Relaxed structures: P-3m1 Pr2O2Se(01-11) on C2/c BiVO4(11-1)

3 cells of Pr2O2Se(01-11) on 3 of BiVO4(11-1), with [10-1-1] along [3-12]; the film is strained by +4.6% and −2.8% in the plane and −0.7% along its normal. The learned potential PET-MAD placed the film on the substrate, for up to three pairs of terminations. DFT then relaxed up to 6 Å on each side of the interface, with the rest of the substrate held and the rest of the film rigid, and the same atoms of each slab alone.

The interface (24 Bi, 132 O, 36 Pr, 18 Se and 24 V atoms), relaxed in r2SCAN+rVV10:
234
Lattice="7.6757 6.3216 0 -7.6774 6.3216 0 0 0 50.4" pbc="T T F"
O -4.268 4.453 7.021
O 0.85 4.453 7.021
O -1.71 10.774 7.021
Bi -2.593 6.333 7.242
Bi 2.524 6.333 7.242
Bi 7.642 6.333 7.242
O -0.629 2.168 7.424
O -3.189 8.49 7.424
O 1.929 8.49 7.424
O -5.845 7.436 7.879
O -0.727 7.436 7.879
O 4.391 7.436 7.879
V -0.108 3.641 8.09
V -2.668 9.962 8.09
V 2.45 9.962 8.09
O -1.535 4.681 8.376
O 3.582 4.681 8.376
O 1.023 11.002 8.376
O -3.68 6.241 9.091
O 1.437 6.241 9.091
O 6.555 6.241 9.091
V -5.091 7.29 9.378
V 0.026 7.29 9.378
V 5.144 7.29 9.378
O 0.704 3.413 9.634
O -1.855 9.735 9.634
O 3.262 9.734 9.634
O -1.863 2.368 10.148
O -4.422 8.69 10.148
O 0.695 8.689 10.148
O -6.276 6.695 10.41
O -1.158 6.695 10.41
O 3.959 6.695 10.41
Bi -2.598 4.568 10.48
Bi 2.519 4.568 10.48
Bi -0.04 10.89 10.48
Bi -0.018 2.014 11.713
Bi -2.578 8.335 11.713
Bi 2.539 8.335 11.713
O -3.87 6.221 11.851
O 1.248 6.221 11.851
O 6.366 6.221 11.851
O -0.72 4.277 12.064
O 4.397 4.277 12.064
O 1.838 10.598 12.064
O -3.279 3.327 12.484
O 1.839 3.327 12.484
O -0.721 9.649 12.484
V -5.115 5.631 12.862
V 0.003 5.631 12.862
V 5.121 5.631 12.862
O -6.386 6.762 13.141
O -1.268 6.762 13.141
O 3.85 6.762 13.141
O -1.285 1.874 13.743
O -3.845 8.196 13.743
O 1.273 8.196 13.743
V -2.556 3.005 14.023
V 2.562 3.005 14.023
V 0.002 9.327 14.023
O -4.392 5.309 14.401
O 0.726 5.309 14.401
O 5.844 5.309 14.401
O -1.833 4.359 14.82
O 3.285 4.359 14.82
O 0.725 10.681 14.82
O 1.291 2.45 15.047
O -1.269 8.772 15.047
O 3.849 8.772 15.047
Bi 0.003 0.347 15.197
Bi -2.557 6.668 15.197
Bi 2.561 6.668 15.197
Bi 0.002 4.034 16.362
Bi -2.558 10.355 16.362
Bi 2.56 10.355 16.362
O -1.286 1.93 16.512
O -3.845 8.252 16.512
O 1.272 8.252 16.512
O -5.84 6.343 16.738
O -0.722 6.343 16.738
O 4.396 6.343 16.738
O -3.281 5.393 17.158
O 1.837 5.393 17.158
O -0.723 11.714 17.158
V -5.116 7.697 17.536
V 0.001 7.697 17.536
V 5.119 7.697 17.536
O 1.29 2.506 17.816
O -1.27 8.828 17.816
O 3.848 8.828 17.816
O -1.287 3.94 18.417
O 3.831 3.94 18.417
O 1.271 10.261 18.417
V -2.558 5.071 18.697
V 2.56 5.071 18.697
V 0 11.393 18.697
O -4.393 7.375 19.075
O 0.724 7.375 19.075
O 5.842 7.375 19.075
O -7.021 6.426 19.537
O -1.863 6.427 19.472
O 3.254 6.405 19.525
O -3.795 4.508 19.736
O 1.287 4.457 19.657
O -1.256 10.773 19.7
Bi 0.042 2.474 19.771
Bi -2.511 8.795 19.781
Bi 2.632 8.741 19.877
Bi 5.214 6.103 21.138
Bi -0.011 6.255 21.05
O 3.973 3.937 21.168
Bi -5.149 6.131 21.205
O 1.234 10.376 21.213
O 4.461 8.304 21.335
O 1.77 2.106 21.371
O -1.284 3.952 21.383
O -0.785 8.396 21.398
O 1.784 7.424 21.815
V 2.581 3.48 22.068
O 1.501 4.769 22.219
V -0.014 9.751 22.213
V -2.58 3.324 22.275
O -3.942 4.428 22.432
O -3.432 7.179 22.393
O -0.921 0.945 22.519
O -1.322 10.836 22.551
O 3.981 5.959 23.138
O -6.264 6.051 23.35
O -0.951 6.226 23.262
V 2.588 7.057 23.33
O 3.079 3.199 23.668
O 0.679 9.428 23.702
V -2.506 6.867 23.792
V -0.028 0.554 23.913
O -1.967 3.251 23.864
O 3.304 8.483 23.86
Bi -0.011 4.336 24.135
Bi -5.012 4.185 24.372
Bi 4.853 4.273 24.376
O 1.556 6.499 24.511
O 0.412 1.985 24.74
O -3.078 5.614 24.798
O -2.319 8.269 24.771
O 6.789 5.962 25.14
O -0.248 4.763 26.193
O -0.165 8.966 26.715
Se 3.18 4.725 26.781
Pr 0.796 6.934 26.912
Se -4.7 6.823 27.017
Se 3.101 9.011 26.982
Pr 0.82 2.582 27.137
Pr -2.412 4.818 27.237
Pr 0.644 11.101 27.173
Pr 5.464 6.887 27.396
Pr -2.325 8.813 27.362
O -0.032 0.58 27.979
O -1.395 2.841 27.987
O -1.339 6.743 28.029
O -1.521 10.972 28.086
O 1.287 6.83 29.273
O 1.305 2.763 29.418
O 1.227 10.978 29.427
Pr -5.519 6.843 30.014
Pr 2.286 4.78 30.1
Pr 2.238 8.946 30.081
Se -3.176 4.756 30.191
Se 4.527 6.884 30.194
Se -3.163 8.917 30.223
Pr -0.871 2.647 30.328
Pr -0.861 6.822 30.359
Pr -0.914 11.075 30.376
O 0.099 0.545 31.136
O 0.145 4.77 31.107
O 0.121 8.913 31.108
O 2.714 4.743 32.434
O -4.963 6.851 32.434
O 2.713 8.958 32.434
Pr -3.929 4.768 33.184
Pr 3.747 6.875 33.184
Pr -3.93 8.982 33.184
Se -1.663 2.643 33.317
Se -1.664 6.858 33.317
Se -1.664 11.072 33.317
Pr 0.605 0.523 33.453
Pr 0.605 4.738 33.453
Pr 0.604 8.952 33.453
O 1.637 2.652 34.205
O 1.636 6.867 34.205
O 1.636 11.081 34.205
O -3.464 4.743 35.543
O 4.213 6.851 35.543
O -3.464 8.958 35.543
Pr -2.43 2.66 36.292
Pr 5.247 4.768 36.292
Pr -2.43 6.875 36.292
Se -0.164 0.536 36.425
Se -0.164 4.75 36.425
Se -0.165 8.965 36.425
Pr 2.104 2.631 36.561
Pr -5.573 4.738 36.561
Pr 2.104 6.845 36.561
O 3.136 4.759 37.313
O -4.541 6.867 37.313
O 3.135 8.974 37.313
O -1.964 2.636 38.651
O 5.712 4.743 38.651
O -1.965 6.851 38.651
Pr -0.94 4.75 39.382
Pr 6.736 6.857 39.382
Pr -0.94 8.964 39.382
Se 1.346 2.641 39.541
Se 1.345 6.855 39.541
Se 1.345 11.07 39.541
Pr 3.606 4.747 39.728
Pr -4.07 6.854 39.728
Pr 3.606 8.961 39.728
O -3.046 4.749 40.474
O 4.63 6.856 40.474
O -3.047 8.963 40.474
O -0.429 0.535 41.683
O -0.43 4.749 41.683
O -0.43 8.963 41.683
Pr 0.557 2.645 42.434
Pr 0.556 6.859 42.434
Pr 0.556 11.074 42.434
Pr -2.515 4.75 42.821
Pr 5.161 6.857 42.821
Pr -2.515 8.964 42.821
Se 2.786 4.749 42.906
Se -4.891 6.856 42.906
Se 2.786 8.963 42.906
O -1.501 2.644 43.319
O -1.501 6.858 43.319
O -1.502 11.072 43.319

The strained slab of P-3m1 Pr2O2Se(01-11) alone (36 O, 36 Pr and 18 Se atoms), relaxed in r2SCAN+rVV10:
90
Lattice="7.6757 6.3216 0 -7.6774 6.3216 0 0 0 30.24" pbc="T T F"
O -0.362 0.556 6.73
O -0.362 4.771 6.73
O -0.363 8.985 6.729
Pr 0.632 2.663 7.244
Se 3.011 4.77 7.158
Se -4.666 6.878 7.159
Pr 0.632 6.878 7.244
Se 3.01 8.985 7.159
Pr 0.631 11.092 7.245
Pr -2.439 4.77 7.626
Pr 5.237 6.877 7.626
Pr -2.439 8.985 7.626
O -1.459 2.663 8.362
O -1.459 6.877 8.362
O -1.46 11.092 8.362
O 1.205 2.663 9.551
O 1.204 6.877 9.551
O 1.204 11.091 9.551
Pr 2.219 4.77 10.275
Pr -5.458 6.878 10.275
Pr 2.218 8.985 10.275
Se -3.193 4.77 10.493
Se 4.484 6.877 10.493
Se -3.193 8.984 10.493
Pr -0.904 2.662 10.634
Pr -0.905 6.876 10.634
Pr -0.905 11.091 10.634
O 0.112 0.554 11.336
O 0.112 4.769 11.336
O 0.111 8.983 11.336
O 2.68 4.767 12.685
O -4.997 6.874 12.685
O 2.679 8.981 12.685
Pr -3.963 4.791 13.435
Pr 3.713 6.898 13.435
Pr -3.964 9.005 13.435
Se -1.697 2.667 13.568
Se -1.698 6.881 13.568
Se -1.698 11.096 13.568
Pr 0.571 0.547 13.704
Pr 0.571 4.761 13.704
Pr 0.57 8.975 13.704
O 1.603 2.676 14.456
O 1.602 6.89 14.456
O 1.602 11.104 14.456
O -3.498 4.767 15.794
O 4.178 6.874 15.794
O -3.498 8.981 15.794
Pr -2.464 2.684 16.543
Pr 5.212 4.791 16.543
Pr -2.464 6.898 16.543
Se -0.198 0.56 16.676
Se -0.198 4.774 16.676
Se -0.199 8.988 16.676
Pr 2.07 2.654 16.812
Pr -5.607 4.761 16.812
Pr 2.07 6.868 16.812
O 3.102 4.783 17.564
O -4.575 6.89 17.564
O 3.101 8.997 17.564
O -1.998 2.66 18.902
O 5.678 4.767 18.902
O -1.999 6.874 18.902
Pr -0.974 4.774 19.633
Pr 6.702 6.881 19.633
Pr -0.975 8.988 19.633
Se 1.311 2.665 19.792
Se 1.311 6.879 19.792
Se 1.31 11.093 19.792
Pr 3.572 4.77 19.979
Pr -4.105 6.877 19.979
Pr 3.572 8.984 19.979
O -3.08 4.772 20.725
O 4.596 6.879 20.725
O -3.081 8.987 20.725
O -0.463 0.558 21.934
O -0.464 4.772 21.934
O -0.464 8.987 21.934
Pr 0.523 2.669 22.685
Pr 0.522 6.883 22.685
Pr 0.522 11.097 22.685
Pr -2.549 4.773 23.072
Pr 5.127 6.881 23.072
Pr -2.549 8.988 23.072
Se 2.752 4.773 23.157
Se -4.925 6.88 23.157
Se 2.752 8.987 23.157
O -1.535 2.667 23.57
O -1.535 6.882 23.57
O -1.536 11.096 23.57
